Relaxed point defects in Sm2BeGa2O7 (P-421m)

Each is one defect in a periodic cell, named by the atoms that it adds and removes. Nearby atoms may have rearranged, and its site needn't be the most stable one. Unless it was free, the lattice is the bulk crystal's, which may come from another functional.

One interstitial Ag atom (AgBe2Ga4O14Sm4), relaxed in r2SCAN with the lattice free:
25
Lattice="0.1723 0.0533 5.171 7.9501 -0.0832 0.25 -0.0833 7.5857 0.0793" pbc="T T T"
Be 0.125 7.574 0.098
Ga 5.178 1.218 0.187
Be 3.774 3.923 0.274
Ga 2.57 6.564 0.392
O 6.84 0.701 0.801
O 3.959 0.037 1.093
O 4.396 2.666 1.127
O 2.962 4.965 1.316
O 1.017 7.06 1.355
O 1.179 2.567 1.868
O 6.787 5.146 2.062
Sm 4.668 5.939 2.746
Sm 3.117 1.511 2.807
Sm 1.09 4.993 2.768
Sm 7.569 0.722 2.934
Ag 5.867 3.155 3.193
O 5.255 0.49 3.582
O 2.695 6.505 3.755
O 1.291 1.131 4.33
O 2.87 3.441 4.285
O 7.763 6.43 4.453
O 7.973 3.727 4.75
O 5.134 4.95 4.794
Ga 1.368 2.765 5.212
Ga 6.87 5.072 5.407

One O vacancy (Be8Ga16O55Sm16), relaxed in r2SCAN:
95
Lattice="-7.6057 -7.6057 0 7.6057 -7.6057 0 0 22.8172 10.3159" pbc="T T T"
Ga 2.659 -8.749 0.11
Ga 4.947 -6.462 0.11
Ga -4.944 -8.747 0.176
Ga -2.662 -6.465 0.176
O 1.107 -8.319 0.998
O 3.803 -7.606 1
O -1.083 -6.889 1.014
O -3.086 -4.885 1.014
O 4.516 -4.909 0.998
O -4.516 -2.696 0.998
O 3.086 -2.72 1.014
O 1.083 -0.717 1.014
O -1.107 0.713 0.998
O -3.803 -7.606 1.072
O -1.01 -10.399 1.68
O -6.596 -4.813 1.68
O 1.034 -4.836 1.658
O -1.034 -2.769 1.658
Sm -1.256 -5.058 2.485
Sm -6.31 -2.507 2.469
Sm 1.256 -2.547 2.485
Sm -1.295 2.507 2.469
Sm 2.546 -6.349 2.661
Sm -2.546 -1.257 2.661
Sm 5.096 -1.293 2.732
Sm 2.509 1.293 2.732
O -4.825 -1.022 3.507
O 2.773 -1.03 3.505
O -2.781 1.022 3.507
O 4.832 1.03 3.505
O 0 -3.803 4.147
O -2.729 -3.088 4.146
O -0.715 -1.074 4.146
O -6.891 1.074 4.146
O 0.582 1.24 4.137
O -4.877 3.088 4.146
O 2.563 3.221 4.137
O -2.563 4.385 4.137
O -0.582 6.366 4.137
Ga 0.897 2.906 4.943
Ga -0.897 4.7 4.943
Ga -1.162 -2.641 5
Ga -6.444 2.641 5
Be -0.023 0.05 5.161
Be -3.753 3.779 5.161
Be 3.753 3.826 5.161
Be 0.023 7.556 5.161
Ga -2.652 1.151 5.319
Ga -4.96 6.449 5.308
Ga 2.652 6.455 5.319
Ga -2.646 8.763 5.308
O -4.485 4.895 6.145
O -6.514 6.923 6.145
O -1.092 8.288 6.145
O -3.121 10.317 6.145
O -1.114 0.691 6.203
O -3.112 2.689 6.203
O 3.112 4.917 6.203
O 1.114 6.915 6.203
O -3.803 7.606 6.155
O 3.803 7.606 6.18
O 1.023 2.78 6.799
O -1.023 4.826 6.799
O 1.03 10.379 6.81
O -1.03 12.438 6.81
Sm -1.258 10.151 7.634
Sm 1.258 12.666 7.634
Sm 1.255 5.058 7.667
Sm 6.351 10.154 7.667
Sm -2.525 6.328 7.762
Sm -5.081 8.884 7.762
Sm 2.549 8.86 7.828
Sm -2.549 13.957 7.828
O -2.769 8.639 8.622
O 2.769 14.178 8.622
O -4.827 14.187 8.682
O -2.779 16.236 8.682
O -0.716 6.517 9.295
O 0.713 8.703 9.317
O -4.892 10.693 9.295
O 2.706 10.696 9.317
O 0 11.409 9.297
O -2.706 12.121 9.317
O 4.892 12.124 9.295
O -0.713 14.115 9.317
O 0.716 16.301 9.295
O 0 19.014 9.32
Ga 1.149 10.259 10.179
Ga -1.149 12.558 10.179
Ga 1.161 17.853 10.163
Ga -1.161 20.176 10.163
Be 0 7.602 10.308
Be -3.807 11.409 10.308
Be 3.807 11.409 10.308
Be 0 15.215 10.308
